Relaxed structures from a DFT study of these cases:
- tetrakis(ethylmethylamido)hafnium adsorbed on a full inhibitor layer of butanethiol (bound by BuSH + OH* → C4H9S* + H2O; 3.3 per nm²) on amorphous HfO2 with 6.7 OH per nm²
- the reaction Hf(NEtMe)4 → HfC12H32N4(H)* (in which the surface's O-H bond parts, with what it took from the surface in brackets; Hf(NEtMe)4 = tetrakis(ethylmethylamido)hafnium) at a full inhibitor layer of butanethiol (bound by BuSH + OH* → C4H9S* + H2O; 3.3 per nm²) on amorphous HfO2 with 6.7 OH per nm²
- the reaction [C4H9S]* + Hf(NEtMe)4 → NEtMe* + [C4H9S]Hf(NEtMe)3 (Hf(NEtMe)4 = tetrakis(ethylmethylamido)hafnium) at a full inhibitor layer of butanethiol (bound by BuSH + OH* → C4H9S* + H2O; 3.3 per nm²) on amorphous HfO2 with 6.7 OH per nm²
- the reaction O-H* + Hf(NEtMe)4 → O-Hf(NEtMe)3* + HNEtMe (Hf(NEtMe)4 = tetrakis(ethylmethylamido)hafnium) at a full inhibitor layer of butanethiol (bound by BuSH + OH* → C4H9S* + H2O; 3.3 per nm²) on amorphous HfO2 with 6.7 OH per nm²
- tetrakis(ethylmethylamido)hafnium adsorbed on a full inhibitor layer of butanethiol (bound by BuSH + OH* → C4H9S* + H2O; 3.3 per nm²), less one molecule per cell, on amorphous HfO2 with 6.7 OH per nm²
- the reaction Hf(NEtMe)4 → HfC12H32N4(H)* (in which the surface's O-H bond parts, with what it took from the surface in brackets; Hf(NEtMe)4 = tetrakis(ethylmethylamido)hafnium) at a full inhibitor layer of butanethiol (bound by BuSH + OH* → C4H9S* + H2O; 3.3 per nm²), less one molecule per cell, on amorphous HfO2 with 6.7 OH per nm²
- the reaction O-H* + Hf(NEtMe)4 → O-Hf(NEtMe)3* + HNEtMe (Hf(NEtMe)4 = tetrakis(ethylmethylamido)hafnium) at a full inhibitor layer of butanethiol (bound by BuSH + OH* → C4H9S* + H2O; 3.3 per nm²), less one molecule per cell, on amorphous HfO2 with 6.7 OH per nm²
- the reaction [C4H9S]* + Hf(NEtMe)4 → NEtMe* + [C4H9S]Hf(NEtMe)3 (Hf(NEtMe)4 = tetrakis(ethylmethylamido)hafnium) at a full inhibitor layer of butanethiol (bound by BuSH + OH* → C4H9S* + H2O; 3.3 per nm²), less one molecule per cell, on amorphous HfO2 with 6.7 OH per nm²

They can include metastable forms and reference structures, such as a clean host or a free molecule. Learned potentials proposed many of the starting structures, and made any amorphous part.

A slab (C28H78Hf29N4O59S4), relaxed in r2SCAN+rVV10 with the first 49 atoms held:
202
Lattice="11.0452 0 0 -0.3012 10.8186 0 0 0 35" pbc="T T F"
H 3.936 6.808 6
O 4.147 7.473 6.655
H 0.503 1.544 7.021
H 2.618 3.776 7.005
O 1.034 0.885 7.479
O 1.971 3.436 7.627
H 6.892 8.544 7.691
O 1.544 9.102 7.87
O 9.528 8.735 8.066
Hf 3.057 7.979 8.209
H 4.377 10.627 8.22
O 2.018 6.307 8.3
O 4.565 9.685 8.312
O 6.901 8.257 8.61
Hf -0.088 9.996 8.559
O 10.165 4.413 8.75
Hf 2.333 1.742 8.914
O 4.261 1.958 8.916
Hf 1.026 4.792 8.981
H 6.879 6.044 8.958
O 9.872 0.572 9.287
O 6.962 5.309 9.578
O 7.571 2.533 9.751
Hf 8.725 8.243 9.782
O 1.72 0.124 9.932
Hf 5.617 9.168 10.042
O 1.548 3.061 10.13
Hf 8.717 4.309 10.109
O 3.958 7.954 10.117
Hf 5.618 2.347 10.356
O 9.403 6.454 10.389
O 10.53 9.066 10.431
O 5.564 0.263 10.567
Hf 8.797 1.012 10.78
O 7.66 9.826 10.836
O 0.983 5.385 10.872
O 5.046 4.194 10.951
O 6.887 7.56 10.973
O 9.74 2.813 11.216
Hf 6.206 5.764 11.69
O 1.466 8.172 11.661
Hf 0.733 10.249 11.7
Hf -0.152 6.857 11.828
Hf 0.517 3.438 11.92
O 7.726 4.499 11.956
O 4.279 2.079 12.061
O 6.846 1.814 12.203
Hf 3.387 7.977 12.179
O 5.192 9.052 12.168
O 9.964 0.187 12.262
O 1.002 1.499 12.355
O 4.179 6.151 12.358
O 10.278 5.033 12.605
O 2.802 10.186 12.589
Hf 5.126 0.315 12.682
Hf 7.376 8.715 12.736
Hf 4.024 3.963 12.801
O 9.397 8.117 12.799
O 2.039 4.138 13.18
O 6.819 6.871 13.401
O 6.657 10.448 13.541
Hf 7.379 3.181 13.597
O 5.775 4.391 13.614
O 0.425 9.897 13.711
O 0.402 6.843 13.905
Hf 10.771 1.072 13.99
O -0.033 3.142 14.249
O 8.834 1.794 14.29
O 3.042 8.069 14.27
O 3.786 2.767 14.526
O 4.417 0.149 14.648
Hf 10.281 5.126 14.587
Hf 10.134 8.612 14.74
Hf 2.223 10.081 14.748
O 8.279 4.743 14.811
O 7.898 8.707 14.915
O 1.569 1.167 15.048
O 6.456 1.924 15.046
Hf 1.926 3.316 15.13
Hf 7.875 0.249 15.157
H 4.898 7.54 15.201
Hf 7.51 6.661 15.27
O 3.31 5.226 15.415
Hf 1.891 6.82 15.412
O 9.575 10.535 15.352
O 9.523 6.832 15.599
O 0.823 5.019 15.846
O 5.487 7.1 15.842
O 0.916 8.592 15.821
Hf 4.615 1.705 15.994
H 6.3 3.58 16.69
O 5.342 3.604 16.797
O 2.854 2.707 16.928
Hf 4.54 5.539 16.913
H 8.193 3.895 17.106
O 3.011 7.061 17.181
H 1.163 0.646 17.345
S 3.031 10.469 17.251
S 6.728 0.477 17.41
H 3.06 7.926 17.617
H 2.924 3.316 17.693
S 7.084 5.943 17.742
H 5.486 9.118 17.802
C 1.79 0.173 18.102
H 10.306 2.818 18.091
C 8.005 4.388 18.067
H 0.688 8.995 18.108
H 9.973 5.264 18.214
H 7.176 9.204 18.329
C 6.217 9.728 18.337
H 9.838 10.557 18.262
H 7.349 3.745 18.658
H 2.076 0.943 18.821
C 9.32 4.603 18.795
C 0.75 9.852 18.783
H 4.852 2.872 19.044
C 10.013 3.265 19.051
S 3.58 4.929 19.148
C 10.382 10.284 19.175
H 9.548 8.282 19.368
H 9.294 2.566 19.497
H 0.938 4.061 19.508
H 9.128 5.111 19.747
H 1.307 9.527 19.668
C 5.755 10.022 19.75
H 4.86 10.655 19.703
H 10.732 0.378 19.781
C 4.446 3.478 19.858
C 9.622 9.211 19.943
C 0.186 3.404 19.952
H 0.656 2.437 20.14
H 1.37 6.436 20.128
H 4.653 8.194 20.056
H 8.606 9.538 20.183
H 6.697 2.098 20.287
H 6.521 10.611 20.266
H 3.68 2.883 20.365
H 6.224 4.575 20.375
H 6.32 8.115 20.59
C 5.441 8.771 20.559
C 5.561 3.832 20.831
H -0.094 3.83 20.92
H 10.123 8.984 20.887
C 1.103 6.799 21.121
H 1.084 7.891 21.084
C 6.353 2.583 21.208
H 0.09 6.449 21.347
H 8.247 3.548 21.61
H 1.031 10.756 21.589
H 5.684 1.86 21.692
H 5.141 4.308 21.725
H 8.478 5.829 21.795
H 3.121 6.601 21.825
H 4.19 9.872 21.935
H 8.436 7.57 21.991
C 5.002 9.141 21.97
C 7.548 2.868 22.103
H 2.109 5.213 22.181
C 2.107 6.318 22.154
H 8.094 1.954 22.348
H 10.122 0.274 22.352
H 2.065 9.583 22.433
H 6.245 6.489 22.546
H 4.649 8.278 22.534
H 5.827 9.594 22.529
C 8.408 6.63 22.55
C 1.267 10.313 22.571
H 7.241 3.338 23.041
H 9.947 4.505 23.098
H 1.964 0.31 23.198
N 0.105 9.69 23.17
C 7.065 6.51 23.267
H 8.413 9.272 23.311
C 10.081 10.656 23.333
N 9.556 6.569 23.429
N 1.847 6.864 23.477
C 9.821 5.225 23.921
H 7.008 5.593 23.857
H 6.912 7.355 23.941
Hf 0.072 7.78 23.941
H 10.725 0.684 23.954
C 8.837 10.045 23.956
H 3.866 6.753 24.102
H 8.066 10.802 24.115
C 2.859 6.441 24.421
H 10.749 5.203 24.509
H 2.888 5.343 24.526
H 9.029 4.842 24.579
H 9.061 9.597 24.931
H 2.671 6.863 25.409
H 1.428 9.519 25.814
N 0.076 7.92 25.967
H 9.558 6.617 26.376
C 0.916 8.93 26.583
C 10.337 7.158 26.922
H 0.614 5.453 27.088
H 1.694 8.502 27.23
H 0.326 9.63 27.194
H 9.813 7.848 27.604
C 0.109 6.165 27.745
H 0.87 6.667 28.344
H 10.51 5.606 28.428

A slab (C28H78Hf29N4O59S4), relaxed in r2SCAN+rVV10 with the first 49 atoms held:
202
Lattice="11.0452 0 0 -0.3012 10.8186 0 0 0 35" pbc="T T F"
H 3.936 6.808 6
O 4.147 7.473 6.655
H 0.503 1.544 7.021
H 2.618 3.776 7.005
O 1.034 0.885 7.479
O 1.971 3.436 7.627
H 6.892 8.544 7.691
O 1.544 9.102 7.87
O 9.528 8.735 8.066
Hf 3.057 7.979 8.209
H 4.377 10.627 8.22
O 2.018 6.307 8.3
O 4.565 9.685 8.311
O 6.901 8.257 8.61
Hf -0.088 9.996 8.559
O 10.165 4.413 8.75
Hf 2.333 1.742 8.914
O 4.261 1.958 8.916
Hf 1.026 4.792 8.981
H 6.879 6.044 8.958
O 9.872 0.572 9.287
O 6.962 5.309 9.578
O 7.571 2.533 9.751
Hf 8.725 8.243 9.782
O 1.72 0.124 9.932
Hf 5.617 9.168 10.042
O 1.548 3.061 10.13
Hf 8.717 4.309 10.109
O 3.958 7.954 10.117
Hf 5.618 2.347 10.356
O 9.403 6.454 10.389
O 10.53 9.066 10.431
O 5.564 0.263 10.567
Hf 8.797 1.012 10.78
O 7.66 9.826 10.836
O 0.983 5.385 10.872
O 5.046 4.194 10.951
O 6.887 7.56 10.973
O 9.74 2.813 11.216
Hf 6.206 5.764 11.69
O 1.466 8.172 11.661
Hf 0.733 10.249 11.7
Hf -0.152 6.857 11.828
Hf 0.517 3.438 11.92
O 7.726 4.499 11.956
O 4.279 2.079 12.061
O 6.846 1.814 12.203
Hf 3.387 7.977 12.179
O 5.192 9.052 12.168
O 9.963 0.188 12.263
O 1.003 1.498 12.355
O 4.178 6.151 12.359
O 10.279 5.032 12.604
O 2.802 10.184 12.59
Hf 5.128 0.315 12.682
Hf 7.376 8.717 12.737
Hf 4.023 3.963 12.802
O 9.396 8.115 12.799
O 2.039 4.136 13.182
O 6.815 6.873 13.398
O 6.657 10.449 13.545
Hf 7.378 3.183 13.596
O 5.774 4.392 13.615
O 0.425 9.896 13.711
O 0.404 6.841 13.904
Hf 10.772 1.071 13.991
O 8.834 1.796 14.291
O -0.031 3.14 14.252
O 3.045 8.067 14.27
O 3.785 2.766 14.529
O 4.419 0.148 14.646
Hf 10.282 5.125 14.586
Hf 10.132 8.612 14.74
Hf 2.224 10.079 14.747
O 8.281 4.743 14.804
O 7.897 8.704 14.916
O 6.455 1.926 15.045
O 1.57 1.164 15.05
Hf 1.926 3.315 15.136
Hf 7.871 0.259 15.163
H 4.894 7.533 15.204
Hf 7.508 6.658 15.264
O 3.308 5.221 15.419
Hf 1.892 6.817 15.411
O 9.572 10.535 15.35
O 9.523 6.831 15.596
O 0.822 5.019 15.847
O 5.484 7.092 15.843
O 0.917 8.591 15.817
Hf 4.616 1.702 15.995
H 6.297 3.579 16.708
O 5.338 3.598 16.801
O 2.856 2.703 16.934
Hf 4.538 5.533 16.919
H 8.161 3.856 17.07
O 3.005 7.048 17.185
S 3.057 10.455 17.246
S 6.737 0.484 17.428
H 1.187 0.625 17.357
H 3.053 7.906 17.635
H 2.933 3.292 17.714
S 7.088 5.921 17.719
H 5.521 9.1 17.73
H 10.346 2.816 17.993
C 8.016 4.37 18.027
C 1.814 0.137 18.104
H 9.99 5.247 18.056
H 0.787 8.933 18.077
H 7.249 9.156 18.107
H 9.866 10.396 18.113
C 6.294 9.668 18.251
H 7.39 3.743 18.664
C 9.362 4.606 18.685
H 2.095 0.893 18.84
C 0.78 9.793 18.751
C 10.067 3.277 18.951
H 5.032 2.96 19.111
C 10.374 10.158 19.056
S 3.617 4.928 19.178
H 9.586 8.138 19.158
H 9.363 2.581 19.424
H 0.953 4.165 19.389
H 9.216 5.145 19.627
H 10.64 0.257 19.655
H 1.291 9.486 19.671
C 5.976 9.782 19.73
C 0.251 3.453 19.827
C 9.654 9.034 19.785
C 4.6 3.562 19.914
H 5.025 10.312 19.863
H 0.781 2.509 19.97
H 5.044 7.854 19.959
H 6.785 7.817 20.074
H 8.639 9.317 20.071
H 6.743 10.39 20.225
H 6.287 4.823 20.326
H 6.971 2.371 20.412
C 5.904 8.396 20.37
H 3.894 2.929 20.46
H 0.741 6.938 20.64
H 10.19 8.759 20.697
H -0.03 3.832 20.814
C 5.7 4.054 20.843
H 3.161 7.155 21.112
H 1.387 0.444 21.199
C 6.624 2.923 21.294
H 8.376 4.179 21.493
H 9.513 6.707 21.456
H 2.345 8.69 21.457
H 5.255 4.551 21.713
C 1.105 6.92 21.682
C 2.436 7.645 21.763
H 6.06 2.198 21.893
H 1.265 5.851 21.912
C 5.821 8.445 21.889
H 10.666 10.743 22.041
C 7.823 3.439 22.078
C 0.885 0.44 22.18
H 4.989 9.07 22.223
H 3.544 0.087 22.27
H 8.516 2.635 22.336
H 5.677 7.447 22.308
H 6.74 8.857 22.311
H 0.643 1.482 22.435
C 9.914 6.703 22.483
N 0.1 7.462 22.58
H 10.068 5.649 22.764
H 2.84 7.631 22.782
H 2.748 2.369 22.887
H 8.132 0.072 22.952
H 7.512 3.925 23.007
H 9.139 7.117 23.132
C 3.05 0.239 23.249
N 1.383 10.586 23.186
C 3.194 1.711 23.636
H 4.25 1.979 23.723
Hf 0.389 8.973 23.937
C 8.02 0.253 24.025
H 3.292 10.436 23.968
H 7.63 1.265 24.161
H 10.077 0.803 24.324
H 1.752 6.256 24.436
H 6.971 10.374 24.407
H 2.708 1.912 24.593
C 9.358 0.091 24.742
N 9.623 9.576 24.659
H 7.906 8.346 24.993
C 2.02 6.745 25.374
N 1.507 8.101 25.418
C 8.884 8.592 25.429
H 3.117 6.723 25.469
H 9.448 7.653 25.492
H 9.228 0.371 25.802
H 1.703 10.783 26.009
H 1.616 6.135 26.197
H 8.712 8.934 26.462
C 1.835 8.726 26.688
H 0.217 10.17 26.748
H 2.929 8.732 26.823
C 1.308 10.147 26.806
H 1.435 8.121 27.519
H 1.604 10.587 27.759

A slab (C28H78Hf29N4O59S4), relaxed in r2SCAN+rVV10 with the first 49 atoms held:
202
Lattice="11.0452 0 0 -0.3012 10.8186 0 0 0 35" pbc="T T F"
H 3.936 6.808 6
O 4.147 7.473 6.655
H 0.503 1.544 7.021
H 2.618 3.776 7.005
O 1.034 0.885 7.479
O 1.971 3.436 7.627
H 6.892 8.544 7.691
O 1.544 9.102 7.87
O 9.528 8.735 8.066
Hf 3.057 7.979 8.209
H 4.377 10.627 8.22
O 2.018 6.307 8.3
O 4.565 9.685 8.311
O 6.901 8.257 8.61
Hf -0.088 9.996 8.559
O 10.165 4.413 8.75
Hf 2.333 1.742 8.914
O 4.261 1.958 8.916
Hf 1.026 4.792 8.981
H 6.879 6.044 8.958
O 9.872 0.572 9.287
O 6.962 5.309 9.578
O 7.571 2.533 9.751
Hf 8.725 8.243 9.782
O 1.72 0.124 9.932
Hf 5.617 9.168 10.042
O 1.548 3.061 10.13
Hf 8.717 4.309 10.109
O 3.958 7.954 10.117
Hf 5.618 2.347 10.356
O 9.403 6.454 10.389
O 10.53 9.066 10.431
O 5.564 0.263 10.567
Hf 8.797 1.012 10.78
O 7.66 9.826 10.836
O 0.983 5.385 10.872
O 5.046 4.194 10.951
O 6.887 7.56 10.973
O 9.74 2.813 11.216
Hf 6.206 5.764 11.69
O 1.466 8.172 11.661
Hf 0.733 10.249 11.7
Hf -0.152 6.857 11.828
Hf 0.517 3.438 11.92
O 7.726 4.499 11.956
O 4.279 2.079 12.061
O 6.846 1.814 12.203
Hf 3.387 7.977 12.179
O 5.192 9.052 12.168
O 9.965 0.188 12.261
O 1.004 1.499 12.357
O 4.178 6.15 12.359
O 10.28 5.031 12.606
O 2.8 10.184 12.588
Hf 5.133 0.316 12.678
Hf 7.379 8.715 12.737
Hf 4.022 3.963 12.803
O 9.396 8.115 12.803
O 2.037 4.134 13.185
O 6.819 6.871 13.399
O 6.661 10.448 13.544
Hf 7.38 3.183 13.596
O 5.773 4.39 13.617
O 0.424 9.893 13.712
O 0.401 6.844 13.906
Hf 10.772 1.072 13.99
O 8.834 1.796 14.288
O -0.031 3.14 14.259
O 3.041 8.067 14.267
O 3.785 2.771 14.532
O 4.421 0.158 14.634
Hf 10.283 5.125 14.588
Hf 10.135 8.612 14.749
Hf 2.228 10.084 14.737
O 8.281 4.741 14.808
O 7.898 8.704 14.921
O 1.57 1.162 15.054
O 6.46 1.932 15.052
Hf 1.926 3.312 15.142
Hf 7.871 0.257 15.162
H 4.897 7.537 15.203
Hf 7.51 6.659 15.268
O 9.572 10.538 15.348
O 3.304 5.217 15.422
Hf 1.887 6.823 15.411
O 9.523 6.828 15.6
O 5.485 7.09 15.84
O 0.915 8.594 15.83
O 0.822 5.021 15.851
Hf 4.617 1.705 15.994
H 6.296 3.577 16.671
O 5.342 3.591 16.819
O 2.854 2.687 16.941
Hf 4.536 5.537 16.913
H 8.304 3.944 17.141
O 3.016 7.06 17.167
S 3.098 10.431 17.207
H 1.08 0.206 17.41
S 6.717 0.46 17.419
H 3.093 7.927 17.596
H 2.945 3.278 17.718
S 7.08 5.936 17.728
H 5.395 9.148 17.833
H 9.701 9.937 17.834
H 7.154 9.073 17.968
C 8.028 4.41 18.093
C 1.565 10.791 18.131
H 10.463 3.015 18.23
C 6.27 9.65 18.246
H 9.917 5.397 18.437
H 1.155 8.704 18.422
H 7.355 3.73 18.62
H 9.779 8.319 18.552
H 2.048 0.872 18.724
C 9.713 9.388 18.78
C 9.268 4.666 18.932
C 1.187 9.62 19.02
C 10.032 3.366 19.177
S 3.575 4.956 19.162
H 5.272 3.22 19.26
H 8.76 9.566 19.278
H 9.326 2.587 19.492
C -0.18 9.83 19.669
H 1.964 9.482 19.777
C 6.17 9.773 19.757
H 11.041 0.073 19.918
H 0.82 4.269 19.914
H 8.969 5.107 19.89
C 4.707 3.783 20.007
H 7.189 7.904 20.05
H 5.217 10.247 20.022
H 5.45 7.775 20.119
H 6.957 10.44 20.126
C 0.084 3.522 20.219
H 0.616 2.581 20.378
H 6.162 5.302 20.435
C 6.291 8.406 20.427
H 4.078 3.069 20.546
H -0.217 9.288 20.618
H 1.297 7.191 20.712
H 7.285 3.126 20.852
C 5.636 4.503 20.971
H 3.302 0.441 21.18
H 10.71 3.836 21.18
H 1.563 0.263 21.431
H 3.673 7.045 21.36
H 9.989 7.374 21.379
H 9.326 0.101 21.58
C 6.655 3.578 21.627
H 3.112 8.708 21.581
H 5.037 5 21.744
H 8.97 1.825 21.765
C 1.573 7.19 21.781
C 2.48 0.654 21.886
H 2.362 1.747 21.935
C 2.999 7.68 21.936
C 6.362 8.492 21.944
H 6.14 2.744 22.118
H 1.522 6.13 22.087
H 8.05 5.15 22.163
C 9.079 0.882 22.303
H 7.256 9.038 22.256
C 10.334 7.393 22.428
H 6.402 7.498 22.396
H 5.493 9.009 22.358
C 7.521 4.319 22.637
N 0.619 7.962 22.551
H 8.11 0.642 22.746
H 10.308 6.354 22.79
H 0.035 1.399 22.886
H 3.318 7.654 22.984
H 9.6 7.968 22.999
H 4.798 0.175 23.066
H 8.267 3.665 23.094
N 2.707 0.045 23.18
H 4.006 2.543 23.247
C 10.181 0.989 23.356
H 6.908 4.737 23.44
C 3.98 0.423 23.764
Hf 0.953 9.562 23.795
N 10.219 10.544 23.987
H 9.878 1.723 24.123
C 4.088 1.904 24.129
H 8.262 9.743 24.281
H 5.053 2.113 24.596
H 3.842 10.634 24.66
H 3.297 2.192 24.824
H 1.673 6.754 24.761
C 9.165 10.029 24.838
H 9.508 9.138 25.374
N 1.503 8.692 25.561
H 8.86 10.77 25.595
C 1.801 7.278 25.71
H 2.188 0.554 25.992
H 2.834 7.118 26.053
H 1.139 6.802 26.449
H 0.54 0.175 26.502
C 1.594 0.038 26.751
C 1.656 9.383 26.828
H 2.696 9.281 27.181
H 1.033 8.897 27.597
H 1.783 0.529 27.707

A slab (C16H46Hf28O59S4), relaxed in r2SCAN+rVV10 with the first 49 atoms held:
153
Lattice="11.0452 0 0 -0.3012 10.8186 0 0 0 30" pbc="T T F"
H 3.936 6.808 6
O 4.147 7.473 6.655
H 0.503 1.544 7.021
H 2.618 3.776 7.005
O 1.034 0.885 7.479
O 1.971 3.436 7.627
H 6.892 8.544 7.691
O 1.544 9.102 7.87
O 9.528 8.735 8.066
Hf 3.057 7.979 8.209
H 4.377 10.627 8.22
O 2.018 6.307 8.3
O 4.565 9.685 8.312
O 6.901 8.257 8.61
Hf -0.088 9.996 8.559
O 10.165 4.413 8.75
Hf 2.333 1.742 8.914
O 4.261 1.958 8.916
Hf 1.026 4.792 8.981
H 6.879 6.044 8.958
O 9.872 0.572 9.287
O 6.962 5.309 9.578
O 7.571 2.533 9.751
Hf 8.725 8.243 9.782
O 1.72 0.124 9.932
Hf 5.617 9.168 10.042
O 1.548 3.061 10.13
Hf 8.717 4.309 10.109
O 3.958 7.954 10.117
Hf 5.618 2.347 10.356
O 9.403 6.454 10.389
O 10.53 9.066 10.431
O 5.564 0.263 10.567
Hf 8.797 1.012 10.78
O 7.66 9.826 10.836
O 0.983 5.385 10.872
O 5.046 4.194 10.951
O 6.887 7.56 10.973
O 9.74 2.813 11.216
Hf 6.206 5.764 11.69
O 1.466 8.172 11.661
Hf 0.733 10.249 11.7
Hf -0.152 6.857 11.828
Hf 0.517 3.438 11.92
O 7.726 4.499 11.956
O 4.279 2.079 12.061
O 6.846 1.814 12.203
Hf 3.387 7.977 12.179
O 5.192 9.052 12.168
O 9.976 0.172 12.242
O 1.01 1.495 12.363
O 4.15 6.145 12.371
O 10.287 5.037 12.603
O 2.814 10.188 12.587
Hf 5.15 0.322 12.679
Hf 4.009 3.959 12.764
O 9.383 8.115 12.788
Hf 7.357 8.689 12.768
O 2.034 4.123 13.192
O 6.802 6.853 13.428
Hf 7.372 3.201 13.607
O 5.764 4.403 13.572
O 6.63 10.426 13.6
O 0.427 9.881 13.717
O 0.407 6.877 13.888
Hf 10.725 1.042 13.963
O -0.075 3.113 14.223
O 8.808 1.767 14.255
O 3.016 8.11 14.278
O 4.372 0.349 14.602
O 3.795 2.991 14.613
Hf 10.352 5.127 14.571
Hf 10.107 8.603 14.731
Hf 2.262 10.14 14.718
O 8.339 4.721 14.768
O 7.919 8.656 14.921
O 1.515 1.132 15.05
O 6.465 2 15.081
Hf 1.866 3.169 15.121
Hf 7.862 0.273 15.193
Hf 7.548 6.589 15.307
O 9.548 10.533 15.345
Hf 1.853 6.971 15.465
O 9.584 6.804 15.593
H 4.986 7.385 15.567
O 1.031 5.004 15.691
O 0.88 8.629 15.903
Hf 4.646 1.832 16.072
O 5.666 6.942 16.096
O 3.219 6.311 16.69
O 2.821 2.692 16.903
H 8.202 3.563 16.928
H 6.27 3.671 16.94
O 5.309 3.683 17.022
H 10.351 2.412 17.115
S 3.205 10.444 17.134
S 6.768 0.649 17.436
H 10.266 4.937 17.443
H 1.181 0.062 17.542
H 2.869 3.29 17.719
Hf 4.775 5.708 17.694
S 7.505 5.718 17.814
H 7.935 8.734 17.78
C 8.34 4.089 17.879
C 10.564 2.893 18.085
H 0.595 3.086 18.118
C 9.828 4.23 18.156
C 1.738 10.728 18.199
H 5.706 9.379 18.381
H 8.66 10.147 18.538
H 1.414 8.642 18.583
C 7.866 9.399 18.649
C 6.502 10.081 18.63
H 2.22 0.844 18.735
H 7.848 3.505 18.66
O 4.938 7.104 19.044
H 10.739 0.995 19.122
H 9.978 4.685 19.141
H 9.13 1.702 19.216
C 10.196 1.937 19.213
H 4.6 2.396 19.176
C 1.51 9.569 19.157
S 3.237 4.391 19.325
H 6.267 10.529 19.597
H 3.568 9.317 19.694
H 0.544 9.725 19.656
H 8.984 7.957 19.767
C 8.113 8.6 19.928
C 4.325 3.076 19.99
H 6.114 4.278 19.967
H 4.676 7.072 19.965
H 7.268 7.926 20.098
H 6.825 1.92 20.217
H 10.45 2.378 20.18
C 2.604 9.414 20.204
H 2.344 7.284 20.512
H 3.732 2.501 20.706
C 5.581 3.61 20.658
H 2.656 10.329 20.809
H 9.218 10.141 20.985
C 6.528 2.499 21.099
C 2.377 8.204 21.1
C 8.356 9.487 21.144
H 8.31 3.733 21.161
H 7.497 10.126 21.367
H 5.301 4.232 21.515
H 1.431 8.282 21.643
H 5.994 1.804 21.758
C 7.767 3.035 21.805
H 3.171 8.099 21.844
H 8.553 8.888 22.035
H 8.453 2.232 22.078
H 7.496 3.573 22.716
